Relaxed point defects in InSiS3 (R-3)

Each is one defect in a periodic cell, named by the atoms that it adds and removes. Nearby atoms may have rearranged, and its site needn't be the most stable one. Unless it was free, the lattice is the bulk crystal's, which may come from another functional.

One In vacancy (In9S30Si10, charge +1), loosely relaxed in r2SCAN+rVV10:
49
Lattice="0 -7.1721 -6.5051 9.3169 -5.3791 0 -3.1056 -8.9652 6.5051" pbc="T T T"
In 3.099 -8.939 -6.484
Si -0.006 -7.201 -5.364
S 5.172 -12.55 -4.866
S 8.299 -14.389 -4.841
S 2.092 -10.798 -4.837
S 8.287 -10.784 -4.816
S 5.19 -8.964 -4.839
S 2.062 -7.186 -4.803
S 7.275 -16.144 -1.667
S 4.188 -14.332 -1.661
S 7.221 -12.499 -1.744
S 1.011 -8.974 -1.747
S 7.219 -8.964 -1.671
S 1.052 -5.407 -1.698
S 1.028 -12.547 -1.645
S 4.117 -10.713 -1.607
S 4.137 -7.131 -1.647
Si 0.032 -10.72 -1.271
Si 6.203 -10.779 -1.234
Si 3.053 -5.368 -1.218
Si 3.135 -16.116 -1.137
In 3.145 -19.715 -0.009
In 6.192 -17.931 0.003
In -0.005 -14.392 -0.017
In 6.365 -14.247 -0.023
In 3.144 -12.589 0.005
In 2.921 -8.85 -0.009
In 6.251 -7.183 0.016
In -0.016 -3.756 -0.004
Si 3.135 -16.138 1.135
Si -0.033 -10.725 1.215
Si 6.233 -10.731 1.218
Si 3.086 -5.441 1.266
S -1.012 -12.567 1.605
S 2.041 -10.765 1.634
S 5.116 -8.971 1.606
S 5.201 -16.125 1.663
S 2.069 -14.359 1.672
S 5.196 -12.537 1.654
S -1.002 -8.977 1.689
S 2.025 -7.143 1.716
S -1.083 -5.385 1.707
S 4.154 -14.35 4.824
S 4.155 -10.734 4.803
S 1.065 -8.963 4.817
S -2.069 -7.188 4.833
S 1.04 -12.552 4.899
S -2.063 -10.789 4.862
Si 6.225 -14.37 5.378

One In vacancy (In9S30Si10, charge +3), relaxed in r2SCAN+rVV10:
49
Lattice="0 -7.1721 -6.5051 9.3169 -5.3791 0 -3.1056 -8.9652 6.5051" pbc="T T T"
Si -0.001 -7.208 -5.343
S 5.16 -12.538 -4.896
S 5.198 -8.971 -4.867
S 8.292 -14.405 -4.831
S 2.097 -10.782 -4.832
S 8.281 -10.794 -4.787
S 2.065 -7.191 -4.778
S 7.278 -16.16 -1.658
S 4.203 -14.318 -1.665
S 7.274 -12.5 -1.686
S 7.21 -8.992 -1.704
S 0.935 -8.93 -1.719
S 1.027 -12.556 -1.649
Si 6.19 -10.803 -1.562
Si 0.034 -10.736 -1.581
S 4.107 -10.712 -1.561
S 4.143 -7.15 -1.628
S 1.069 -5.471 -1.626
Si 3.08 -5.354 -1.537
Si 3.14 -16.114 -1.157
In 3.193 -19.678 -0.028
In 6.157 -17.965 0.025
In 0.004 -17.864 0.019
In -0.004 -14.442 -0.019
In 6.335 -14.277 -0.012
In 3.131 -12.622 0.013
In 2.849 -8.813 -0.009
In 6.287 -7.176 0.012
In 0.008 -3.707 -0.019
Si 3.142 -16.132 1.106
Si -0.05 -10.733 1.523
Si 6.217 -10.698 1.548
S 5.217 -16.106 1.645
S -1.009 -12.569 1.615
S 2.039 -10.762 1.616
S -0.957 -8.938 1.635
S 5.094 -8.946 1.588
S -1.084 -5.435 1.624
Si 3.088 -5.429 1.568
S 2.063 -14.355 1.664
S 5.192 -12.507 1.688
S 1.981 -7.114 1.715
S 4.15 -14.368 4.84
S 4.174 -10.728 4.774
S 1.071 -8.965 4.789
S 1.056 -12.552 4.881
S -2.053 -10.807 4.869
S -2.07 -7.189 4.861
Si 6.227 -14.383 5.403

One In vacancy (In9S30Si10, charge -1), loosely relaxed in r2SCAN+rVV10:
49
Lattice="0 -7.1721 -6.5051 9.3169 -5.3791 0 -3.1056 -8.9652 6.5051" pbc="T T T"
Si 0 -7.225 -5.39
S 8.295 -14.421 -4.885
S 5.211 -12.509 -4.839
S 2.101 -10.766 -4.825
S 8.298 -10.804 -4.831
S 5.209 -8.955 -4.829
S 2.07 -7.201 -4.841
S 0.928 -9.023 -1.877
S 7.232 -16.18 -1.678
S 1.023 -12.593 -1.683
S 7.279 -12.466 -1.697
S 1.086 -5.405 -1.727
S 4.214 -14.312 -1.602
S 4.123 -10.678 -1.61
S 7.214 -8.977 -1.639
S 4.122 -7.175 -1.621
Si 6.178 -10.784 -1.516
Si 0.003 -10.761 -1.185
Si 3.146 -16.106 -1.099
Si 3.078 -5.356 -1.116
In 2.599 -8.674 -0.057
In 6.235 -17.925 0.05
In 0 -14.366 -0.011
In 6.42 -14.297 0.001
In 3.068 -12.535 -0.012
In 6.181 -7.155 0.045
In 0.081 -3.79 -0.032
In 3.109 -1.817 -0.001
Si -0.041 -10.735 1.086
Si 3.144 -16.127 1.155
Si 3.118 -5.404 1.155
Si 6.238 -10.72 1.52
S -0.987 -12.587 1.65
S 5.187 -12.521 1.642
S 2.059 -10.7 1.579
S 5.116 -9.003 1.626
S -1.068 -5.474 1.646
S 5.2 -16.127 1.704
S 2.081 -14.349 1.694
S -1.017 -8.998 1.701
S 2.131 -7.108 1.842
S 4.153 -14.365 4.818
S 1.076 -12.549 4.849
S -2.062 -10.789 4.828
S 4.17 -10.726 4.847
S 1.08 -8.967 4.844
S -2.089 -7.197 4.838
Si 6.222 -14.385 5.364
In 3.128 -12.548 6.489

One In vacancy (In9S30Si10, charge -3), relaxed in r2SCAN+rVV10:
49
Lattice="0 -7.1721 -6.5051 9.3169 -5.3791 0 -3.1056 -8.9652 6.5051" pbc="T T T"
Si -0.009 -7.211 -5.378
S 8.309 -14.385 -4.853
S 5.191 -12.524 -4.877
S 2.076 -10.793 -4.863
S 2.07 -7.196 -4.85
S 8.297 -10.776 -4.844
S 5.195 -8.966 -4.846
S 7.196 -12.475 -1.791
S 0.971 -8.992 -1.76
S 1.094 -5.368 -1.793
S 1.025 -12.573 -1.653
S 7.225 -8.964 -1.651
S 4.153 -7.139 -1.685
S 7.25 -16.128 -1.641
S 4.187 -14.337 -1.637
S 4.093 -10.676 -1.637
Si 3.074 -5.369 -1.156
Si 3.136 -16.106 -1.119
Si 6.18 -10.777 -1.133
Si 0.025 -10.73 -1.134
In 6.234 -17.875 0.034
In 0.016 -14.352 -0.014
In 6.512 -14.152 -0.012
In 3.145 -12.511 -0.027
In 2.845 -8.814 -0.026
In 6.196 -7.229 0.045
In -0.016 -3.928 -0.005
In 3.07 -1.84 -0.011
Si 3.136 -16.139 1.134
Si -0.025 -10.738 1.132
Si 6.219 -10.719 1.133
Si 3.098 -5.432 1.108
S -1 -12.597 1.644
S 5.188 -12.541 1.649
S 5.075 -8.975 1.637
S 5.185 -16.113 1.679
S 2.086 -14.362 1.673
S 2.051 -10.768 1.658
S 2.086 -7.129 1.742
S -1.025 -9.036 1.789
S -1.115 -5.361 1.781
S 4.164 -14.36 4.833
S 1.075 -12.543 4.844
S 4.165 -10.732 4.84
S 1.063 -8.978 4.843
S -2.084 -7.186 4.847
S -2.088 -10.794 4.853
Si 6.227 -14.376 5.378
In 3.122 -12.566 6.489

One In vacancy (In9S30Si10, charge +2, atomic moments summing to 0.6 μB), loosely relaxed in r2SCAN+rVV10:
49
Lattice="0 -7.1721 -6.5051 9.3169 -5.3791 0 -3.1056 -8.9652 6.5051" pbc="T T T"
In 3.107 -8.961 -6.486
Si 0.001 -7.216 -5.36
S 8.293 -14.414 -4.861
S 5.177 -12.521 -4.862
S 2.087 -10.775 -4.834
S 8.287 -10.802 -4.798
S 5.215 -8.952 -4.846
S 2.065 -7.197 -4.79
S 7.263 -16.168 -1.669
S 4.204 -14.319 -1.677
S 1.024 -12.553 -1.663
S 7.262 -12.482 -1.664
S 7.198 -8.976 -1.667
S 0.914 -8.929 -1.727
S 1.07 -5.428 -1.684
Si 0.022 -10.737 -1.56
S 4.093 -10.701 -1.569
S 4.141 -7.154 -1.618
Si 6.177 -10.781 -1.498
Si 3.142 -16.113 -1.155
Si 3.071 -5.362 -1.183
In 3.139 -19.713 -0.016
In 6.154 -17.979 0.023
In -0.006 -14.446 -0.011
In 6.33 -14.286 -0.016
In 3.132 -12.605 -0.008
In 2.842 -8.765 -0.004
In 6.237 -7.138 0.027
In 0.037 -3.744 -0.03
Si 3.147 -16.128 1.108
Si 3.089 -5.418 1.237
Si -0.043 -10.736 1.475
Si 6.237 -10.718 1.527
S 5.224 -16.109 1.646
S 2.073 -14.342 1.648
S -1.01 -12.566 1.62
S 2.043 -10.757 1.601
S 5.117 -8.975 1.619
S -0.948 -8.938 1.616
S 5.192 -12.523 1.675
S -1.067 -5.456 1.651
S 2.055 -7.129 1.767
S 4.16 -14.358 4.817
S -2.058 -10.791 4.84
S 4.164 -10.736 4.794
S 1.072 -8.961 4.801
S 1.054 -12.55 4.885
S -2.065 -7.186 4.859
Si 6.224 -14.384 5.382

One In vacancy (In9S30Si10, charge -2, atomic moments summing to 0.6 μB), loosely relaxed in r2SCAN+rVV10:
49
Lattice="0 -7.1721 -6.5051 9.3169 -5.3791 0 -3.1056 -8.9652 6.5051" pbc="T T T"
Si -0.004 -7.209 -5.379
S 8.302 -14.391 -4.864
S 5.193 -12.518 -4.859
S 2.093 -10.79 -4.843
S 8.296 -10.783 -4.833
S 5.197 -8.967 -4.843
S 2.069 -7.197 -4.832
S 7.21 -12.478 -1.758
S 0.974 -8.999 -1.782
S 1.089 -5.383 -1.77
S 7.253 -16.147 -1.662
S 1.017 -12.575 -1.657
S 4.15 -7.146 -1.678
S 4.19 -14.33 -1.63
S 4.105 -10.678 -1.616
S 7.23 -8.965 -1.642
Si 6.186 -10.772 -1.189
Si 3.078 -5.37 -1.15
Si 3.134 -16.109 -1.116
Si 0.022 -10.733 -1.147
In 6.23 -17.896 0.036
In 0.005 -14.359 -0.005
In 6.455 -14.224 -0.01
In 3.11 -12.53 -0.018
In 2.811 -8.797 -0.031
In 6.199 -7.186 0.032
In 0.026 -3.853 -0.012
In 3.082 -1.824 -0.003
Si 3.135 -16.138 1.139
Si -0.034 -10.732 1.131
Si 3.102 -5.431 1.13
Si 6.224 -10.728 1.178
S 5.185 -12.539 1.633
S 2.047 -10.757 1.649
S 5.09 -8.984 1.604
S 5.187 -16.123 1.69
S 2.08 -14.361 1.682
S -1.003 -12.587 1.651
S -1.1 -5.385 1.725
S -1.033 -9.015 1.761
S 2.096 -7.135 1.76
S 4.165 -14.356 4.819
S -2.079 -10.79 4.844
S 4.166 -10.73 4.836
S 1.064 -8.972 4.84
S -2.082 -7.185 4.843
S 1.069 -12.545 4.852
Si 6.229 -14.373 5.376
In 3.13 -12.556 6.488

One Si vacancy (In10S30Si9, charge -2), loosely relaxed in r2SCAN+rVV10:
49
Lattice="0 -7.1721 -6.5051 9.3169 -5.3791 0 -3.1056 -8.9652 6.5051" pbc="T T T"
S 8.379 -14.207 -5.132
S 8.369 -10.937 -5.11
S 1.879 -7.175 -5.103
S 5.187 -8.973 -4.877
S 5.154 -12.567 -4.815
S 2.067 -10.796 -4.808
S 7.229 -9.004 -1.763
S 7.26 -16.138 -1.696
S 4.138 -14.331 -1.687
S 7.246 -12.563 -1.707
S 1.026 -12.544 -1.668
S 4.139 -10.773 -1.69
S 1.027 -8.965 -1.696
S 4.14 -7.15 -1.709
S 1.043 -5.376 -1.695
Si 3.1 -16.14 -1.177
Si 6.218 -10.765 -1.173
Si -0.002 -10.753 -1.131
Si 3.107 -5.369 -1.128
In 6.205 -17.992 0.004
In -0.06 -14.383 -0.002
In 6.214 -14.364 -0.025
In 3.092 -12.567 0.002
In 3.122 -8.948 -0.046
In 0.002 -7.148 -0.026
In 6.267 -7.143 -0.036
In 0.011 -3.533 -0.047
Si 3.106 -16.15 1.082
Si -0.008 -10.75 1.128
Si 6.212 -10.767 1.086
Si 3.111 -5.379 1.131
S 5.172 -16.143 1.642
S 2.072 -10.743 1.644
S 5.184 -8.977 1.629
S 2.076 -7.189 1.643
S 2.075 -14.368 1.662
S 5.185 -12.555 1.651
S -1.016 -12.513 1.719
S -1.032 -8.95 1.657
S -1.049 -5.381 1.651
S 1.028 -12.543 4.842
S 4.149 -10.72 4.763
S 1.057 -8.949 4.768
S 4.335 -14.347 5.07
S -2.156 -10.586 5.083
S -2.163 -7.308 5.084
Si 6.207 -14.337 6.484
In 3.152 -12.576 6.47
In -0.042 -10.726 6.501

One Si vacancy (In10S30Si9, charge -1, atomic moments summing to 0.7 μB), relaxed in r2SCAN+rVV10:
49
Lattice="0 -7.1721 -6.5051 9.3169 -5.3791 0 -3.1056 -8.9652 6.5051" pbc="T T T"
S 8.389 -14.199 -5.128
S 8.373 -10.942 -5.116
S 1.868 -7.167 -5.12
S 5.176 -8.974 -4.867
S 5.168 -12.57 -4.833
S 2.076 -10.798 -4.822
S 7.236 -9.003 -1.764
S 7.251 -16.137 -1.687
S 4.129 -14.329 -1.679
S 7.252 -12.561 -1.713
S 1.026 -12.539 -1.67
S 4.14 -10.77 -1.694
S 1.028 -8.967 -1.701
S 4.154 -7.151 -1.718
S 1.057 -5.378 -1.694
Si 3.091 -16.136 -1.179
Si 6.22 -10.767 -1.184
Si -0.008 -10.751 -1.132
Si 3.121 -5.372 -1.147
In 3.114 -8.955 -0.053
In 0.009 -3.537 -0.05
In 6.203 -17.981 0.01
In 6.209 -14.357 -0.021
In -0.052 -14.347 -0.009
In 3.1 -12.561 0.007
In 0.004 -7.161 -0.028
In 6.263 -7.173 -0.03
Si 3.093 -16.147 1.103
Si 6.218 -10.767 1.086
Si -0.009 -10.748 1.138
Si 3.121 -5.383 1.135
S 5.156 -16.139 1.648
S 2.072 -10.747 1.647
S 5.186 -8.979 1.628
S 2.083 -7.19 1.634
S -1.041 -5.382 1.639
S 2.059 -14.367 1.672
S 5.187 -12.552 1.654
S -1.023 -12.513 1.721
S -1.039 -8.954 1.666
S 1.038 -12.544 4.828
S 4.138 -10.72 4.777
S 1.044 -8.946 4.789
S 4.345 -14.353 5.083
S -2.158 -10.576 5.079
S -2.178 -7.319 5.089
Si 6.211 -14.345 6.487
In 3.147 -12.561 6.476
In -0.037 -10.746 6.493

One S vacancy (In10S29Si10, charge +2), loosely relaxed in r2SCAN+rVV10:
49
Lattice="0 -7.1721 -6.5051 9.3169 -5.3791 0 -3.1056 -8.9652 6.5051" pbc="T T T"
Si 0.034 -7.143 -5.327
S 5.204 -12.577 -4.904
S 5.176 -9.001 -4.881
S 8.26 -10.764 -4.811
S 2.104 -7.135 -4.798
S 8.447 -14.372 -4.694
S 0.957 -5.351 -1.827
S 7.285 -16.113 -1.694
S 4.152 -14.344 -1.715
S 1.053 -12.529 -1.695
S 7.227 -12.502 -1.705
S 4.114 -10.689 -1.651
S 1.122 -8.942 -1.61
S 7.136 -8.876 -1.644
Si 3.107 -16.135 -1.169
Si 0.028 -10.747 -1.121
Si 6.187 -10.727 -1.124
Si 2.86 -4.953 -1.15
In 6.204 -17.923 -0.019
In 0.011 -17.797 0.01
In 6.208 -14.368 -0.019
In -0.002 -14.308 -0.029
In 3.11 -12.641 -0.016
In -0.049 -7.214 -0.024
In -0.039 -3.566 -0.035
In 3.045 -9.216 0.214
In 6.438 -7.225 0.281
Si 3.191 -5.533 1.006
Si 3.114 -16.159 1.092
Si -0.031 -10.777 1.141
Si 6.223 -10.789 1.141
S 2.148 -3.713 1.495
S -1.065 -12.568 1.65
S 2.097 -7.234 1.59
S -1.004 -5.373 1.633
S 5.171 -16.158 1.658
S 2.068 -14.396 1.675
S 5.186 -12.571 1.669
S -1.048 -8.977 1.686
S 5.184 -8.997 1.729
S 2.023 -10.9 1.767
S 1.034 -12.47 4.676
S 4.151 -10.747 4.768
S 1.035 -8.935 4.786
S -2.116 -7.187 4.822
S 4.088 -14.429 4.916
S -2.073 -10.749 4.858
Si 6.189 -14.348 5.417
In 3.15 -12.518 6.445

One S vacancy (In10S29Si10, charge -2), loosely relaxed in r2SCAN+rVV10:
49
Lattice="0 -7.1721 -6.5051 9.3169 -5.3791 0 -3.1056 -8.9652 6.5051" pbc="T T T"
Si -0.078 -7.195 -5.416
S 8.178 -14.347 -4.883
S 5.091 -12.509 -4.861
S 2.064 -10.79 -4.912
S 2.001 -7.173 -4.869
S 8.247 -10.772 -4.845
S 5.152 -8.916 -4.779
S 7.325 -16.135 -1.656
S 4.154 -14.352 -1.657
S 7.269 -12.575 -1.65
S 1.072 -12.534 -1.668
S 4.196 -10.803 -1.658
S 7.21 -9.019 -1.676
S 1.139 -8.947 -1.688
S 0.957 -5.279 -1.633
Si 3.166 -5.505 -1.472
Si 3.1 -16.122 -1.111
Si 0.089 -10.718 -1.126
Si 6.238 -10.796 -1.046
In 6.202 -17.937 0.011
In 6.261 -14.363 -0.009
In -0.004 -14.337 -0.014
In 3.141 -12.509 0.03
In 3.417 -8.781 0
In 5.895 -7.308 -0.03
In 0.097 -7.156 -0.042
In -0.058 -3.577 0.012
In 6.124 -3.616 -0.009
In 3.052 -1.794 -0.003
Si 3.091 -5.365 0.851
Si 3.091 -16.132 1.146
Si 0.079 -10.744 1.125
Si 6.255 -10.823 1.235
S 2.113 -7.115 1.632
S 5.171 -16.154 1.674
S 2.063 -14.334 1.676
S 5.219 -12.662 1.674
S -0.989 -12.538 1.658
S 2.143 -10.702 1.654
S -0.983 -8.982 1.668
S -0.982 -5.47 1.699
S 5.295 -9.191 2.077
S 4.049 -14.355 4.809
S -2.13 -10.71 4.787
S 1.043 -8.91 4.823
S -2.126 -7.165 4.834
S 0.971 -12.433 4.871
S 4.115 -10.76 4.88
Si 6.117 -14.346 5.339

One S vacancy (In10S29Si10, charge -4), loosely relaxed in r2SCAN+rVV10:
49
Lattice="0 -7.1721 -6.5051 9.3169 -5.3791 0 -3.1056 -8.9652 6.5051" pbc="T T T"
Si -0.02 -7.224 -5.461
S 8.218 -14.33 -4.952
S 8.299 -10.809 -4.856
S 2.03 -10.746 -4.93
S 2.051 -7.177 -4.878
S 5.18 -8.914 -4.755
S 5.086 -12.398 -4.705
S 4.213 -10.929 -1.754
S 7.3 -9.146 -1.823
S 0.896 -8.986 -1.761
S 7.22 -16.207 -1.622
S 4.126 -14.361 -1.641
S 7.296 -12.604 -1.59
S 1.048 -12.523 -1.63
S 1.047 -5.351 -1.589
Si 3.253 -5.636 -1.315
Si 3.113 -16.138 -1.089
Si 6.222 -10.806 -1.098
Si -0.017 -10.738 -1.11
In 5.837 -7.187 -0.321
In 3.313 -8.677 -0.155
In 6.192 -17.972 0.021
In 0.034 -14.331 0.021
In 6.232 -14.347 -0.01
In 3.138 -12.42 0.039
In 0.14 -7.165 0.039
In 6.142 -3.71 0.024
In -0.085 -3.593 -0.048
In 3.095 -1.836 -0.002
Si 3.104 -5.376 1.008
Si 0.032 -10.76 1.145
Si 3.095 -16.129 1.165
Si 6.201 -10.731 1.187
S 5.208 -12.606 1.644
S 5.17 -16.149 1.685
S 2.085 -14.322 1.695
S -1.015 -12.554 1.693
S 2.067 -10.705 1.689
S -1.025 -8.998 1.698
S -1.037 -5.426 1.669
S 2.007 -6.999 1.856
S 5.244 -9.131 2.027
S 4.236 -14.199 4.67
S -2.063 -10.714 4.761
S 1.063 -8.932 4.847
S -1.998 -7.14 4.839
S 1.007 -12.528 4.92
S 4.095 -10.785 4.912
Si 6.226 -14.311 5.294

One S vacancy (In10S29Si10, charge +1, atomic moments summing to 0.5 μB), relaxed in r2SCAN+rVV10:
49
Lattice="0 -7.1721 -6.5051 9.3169 -5.3791 0 -3.1056 -8.9652 6.5051" pbc="T T T"
Si 0.033 -7.149 -5.347
S 5.177 -12.571 -4.916
S 2.143 -10.872 -4.934
S 5.192 -8.984 -4.855
S 8.256 -10.771 -4.827
S 2.105 -7.159 -4.827
S 8.447 -14.375 -4.714
S 7.276 -16.108 -1.686
S 4.145 -14.329 -1.697
S 1.043 -12.526 -1.685
S 7.203 -12.494 -1.696
S 0.964 -5.346 -1.746
S 4.104 -10.662 -1.625
S 1.107 -8.945 -1.625
S 7.142 -8.872 -1.627
Si 3.071 -5.336 -1.369
Si 3.103 -16.123 -1.151
Si 0.02 -10.741 -1.117
Si 6.18 -10.709 -1.109
In 0.007 -17.904 -0.006
In 6.197 -17.924 -0.003
In -0.004 -14.333 -0.027
In 6.211 -14.348 -0.012
In 3.097 -12.613 -0.005
In -0.029 -7.166 -0.045
In 0.045 -3.59 -0.038
In 3.022 -9.158 0.22
In 6.432 -7.204 0.265
Si 3.157 -5.469 0.916
Si 3.111 -16.149 1.109
Si -0.037 -10.768 1.144
Si 6.218 -10.776 1.155
S 2.088 -7.188 1.588
S 5.174 -16.138 1.663
S 2.063 -14.381 1.683
S -1.06 -12.566 1.659
S 5.169 -12.557 1.675
S -1.044 -8.96 1.676
S 5.178 -8.983 1.729
S -1.023 -5.373 1.658
S 2.016 -10.875 1.77
S 1.009 -12.478 4.768
S -2.078 -10.739 4.824
S 4.154 -10.73 4.79
S 1.038 -8.939 4.802
S -2.118 -7.177 4.826
S 4.094 -14.414 4.892
Si 6.189 -14.351 5.398
In 3.105 -12.531 6.434

One S vacancy (In10S29Si10, charge -1, atomic moments summing to 0.6 μB), relaxed in r2SCAN+rVV10:
49
Lattice="0 -7.1721 -6.5051 9.3169 -5.3791 0 -3.1056 -8.9652 6.5051" pbc="T T T"
Si -0.053 -7.194 -5.408
S 8.205 -14.351 -4.882
S 2.063 -10.786 -4.887
S 2.024 -7.182 -4.859
S 5.126 -12.525 -4.82
S 8.262 -10.773 -4.84
S 5.163 -8.939 -4.813
S 7.3 -16.134 -1.672
S 4.138 -14.333 -1.665
S 7.257 -12.555 -1.672
S 1.065 -12.535 -1.67
S 4.171 -10.743 -1.65
S 7.198 -8.985 -1.681
S 1.109 -8.944 -1.684
S 1.013 -5.337 -1.644
Si 3.168 -5.504 -1.283
Si 3.102 -16.123 -1.125
Si 6.227 -10.777 -1.081
Si 0.061 -10.727 -1.136
In 6.205 -17.936 0.003
In 6.236 -14.358 -0.02
In -0.007 -14.347 -0.02
In 3.125 -12.521 0.033
In 3.319 -8.807 0.002
In 5.971 -7.254 -0.014
In 0.062 -7.169 -0.03
In -0.038 -3.572 -0.016
In 6.169 -3.607 -0.01
In 3.074 -1.8 -0.014
Si 3.1 -5.384 1.003
Si 3.098 -16.134 1.132
Si 0.051 -10.747 1.118
Si 6.246 -10.807 1.193
S 2.119 -10.709 1.648
S 5.172 -16.149 1.671
S 2.054 -14.351 1.683
S 5.213 -12.625 1.673
S -1 -12.543 1.654
S -1.008 -8.979 1.66
S 2.099 -7.149 1.679
S -0.993 -5.436 1.675
S 5.256 -9.114 1.934
S 4.076 -14.352 4.808
S -2.103 -10.73 4.788
S 4.13 -10.747 4.846
S 1.041 -8.943 4.816
S -2.112 -7.172 4.824
S 1.003 -12.516 4.862
Si 6.146 -14.351 5.344

One S vacancy (In10S29Si10, charge -3, atomic moments summing to 0.7 μB), relaxed in r2SCAN+rVV10:
49
Lattice="0 -7.1721 -6.5051 9.3169 -5.3791 0 -3.1056 -8.9652 6.5051" pbc="T T T"
Si -0.053 -7.21 -5.438
S 8.193 -14.338 -4.92
S 2.036 -10.762 -4.924
S 2.022 -7.173 -4.87
S 5.083 -12.445 -4.787
S 8.276 -10.788 -4.847
S 5.162 -8.911 -4.764
S 7.253 -9.087 -1.761
S 4.144 -14.361 -1.651
S 1.057 -12.53 -1.652
S 4.208 -10.878 -1.714
S 1.042 -8.972 -1.71
S 7.273 -16.171 -1.64
S 7.285 -12.598 -1.623
S 1.001 -5.306 -1.616
Si 3.206 -5.553 -1.4
Si 3.105 -16.129 -1.098
Si 6.233 -10.806 -1.079
Si 0.037 -10.727 -1.117
In 5.856 -7.238 -0.188
In 6.2 -17.952 0.018
In 6.248 -14.358 -0.006
In 0.016 -14.337 0.005
In 3.138 -12.475 0.029
In 3.383 -8.757 -0.029
In 0.116 -7.16 -0.009
In -0.083 -3.58 -0.024
In 6.137 -3.649 0.015
In 3.069 -1.808 -0.002
Si 3.094 -5.36 0.924
Si 0.056 -10.753 1.137
Si 3.094 -16.128 1.158
Si 6.23 -10.781 1.207
S 5.17 -16.15 1.686
S 2.073 -14.328 1.691
S 5.213 -12.635 1.659
S -1.001 -12.546 1.678
S 2.105 -10.716 1.677
S -1.001 -8.99 1.686
S 2.068 -7.062 1.727
S -1.008 -5.451 1.682
S 5.272 -9.169 2.057
S 4.137 -14.278 4.737
S -2.1 -10.71 4.772
S 1.054 -8.921 4.831
S -2.062 -7.151 4.835
S 0.991 -12.472 4.897
S 4.107 -10.771 4.898
Si 6.169 -14.325 5.316

One interstitial In atom (In11S30Si10, charge +1), relaxed in r2SCAN+rVV10:
51
Lattice="0 -7.1721 -6.5051 9.3169 -5.3791 0 -3.1056 -8.9652 6.5051" pbc="T T T"
Si -0.017 -7.156 -5.496
S 5.223 -9.02 -5.065
S 2.082 -7.11 -5.058
S 2.001 -10.759 -5.016
S 8.385 -14.347 -4.855
S 8.255 -10.779 -4.91
S 5.177 -12.442 -4.803
In 3.112 -8.964 -3.26
S 7.276 -16.114 -1.659
S 4.152 -14.274 -1.658
S 1.108 -12.462 -1.675
S 7.156 -8.964 -1.662
S 1.043 -5.49 -1.719
S 7.285 -12.531 -1.603
S 4.138 -10.818 -1.454
S 0.999 -8.91 -1.458
S 4.224 -7.17 -1.504
Si 3.143 -16.102 -1.217
Si -0.001 -10.759 -1.051
Si 3.08 -5.392 -1.132
Si 6.238 -10.775 -1.02
In -0.002 -14.281 -0.201
In -0.033 -3.609 -0.188
In 6.207 -17.931 -0.031
In 6.219 -14.345 0.018
In 3.12 -12.616 0.191
In -0.031 -7.138 0.2
In 6.261 -7.149 0.172
In 3.112 -8.983 0.287
Si 3.118 -16.136 1.037
Si 3.139 -5.369 1.12
Si -0.027 -10.79 1.203
Si 6.235 -10.767 1.239
S 5.156 -16.161 1.65
S -1.036 -12.619 1.64
S 2.008 -14.435 1.668
S -1.005 -5.293 1.732
S 5.244 -12.58 1.786
S 2.033 -10.814 1.802
S -1.075 -9.017 1.769
S 5.225 -8.967 1.812
S 2.097 -7.112 1.788
S 1.019 -12.613 4.711
S -2.109 -10.755 4.677
S 4.188 -10.704 4.719
S 1.084 -8.909 4.687
S -2.128 -7.14 4.708
S 4.126 -14.431 4.756
Si 6.2 -14.334 5.255
In 0.002 -10.73 6.205
In 3.152 -12.588 6.29

One interstitial In atom (In11S30Si10, charge +3), loosely relaxed in r2SCAN+rVV10:
51
Lattice="0 -7.1721 -6.5051 9.3169 -5.3791 0 -3.1056 -8.9652 6.5051" pbc="T T T"
Si -0.044 -7.19 -5.371
S 2.133 -10.736 -4.918
S 5.142 -8.962 -4.915
S 2.076 -7.216 -4.905
S 8.35 -14.392 -4.79
S 5.22 -12.544 -4.841
S 8.248 -10.78 -4.833
In 3.112 -8.966 -3.26
S 7.262 -16.138 -1.706
S 1.117 -12.512 -1.73
S 7.291 -12.528 -1.681
S 7.19 -8.917 -1.732
S 1.004 -5.386 -1.679
S 4.138 -14.305 -1.649
S 4.145 -10.714 -1.608
S 1.082 -8.968 -1.599
S 4.091 -7.195 -1.607
Si -0.001 -10.801 -1.155
Si 3.125 -16.12 -1.125
Si 6.267 -10.738 -1.147
Si 3.052 -5.354 -1.141
In 0.036 -14.277 -0.125
In -0.068 -3.548 -0.108
In 6.2 -17.921 0.012
In 6.229 -14.353 -0.026
In 3.078 -12.625 0.114
In 6.289 -7.213 0.094
In -0.035 -7.087 0.102
In 3.089 -8.977 0.314
Si 3.116 -16.093 1.141
Si -0.012 -10.772 1.112
Si 6.213 -10.755 1.125
Si 3.171 -5.408 1.13
S -1.024 -12.588 1.631
S 5.17 -16.137 1.693
S 1.997 -14.385 1.722
S 5.202 -12.556 1.669
S 2.039 -10.82 1.746
S -1.028 -8.971 1.663
S 5.219 -8.962 1.748
S -1.031 -5.299 1.678
S 2.056 -7.111 1.767
S 1.061 -12.614 4.733
S -2.102 -10.76 4.746
S 1.077 -8.899 4.741
S 4.148 -14.426 4.814
S 4.142 -10.748 4.828
S -2.085 -7.166 4.821
Si 6.221 -14.345 5.368
In 0.029 -10.739 6.179
In 3.156 -12.636 6.391
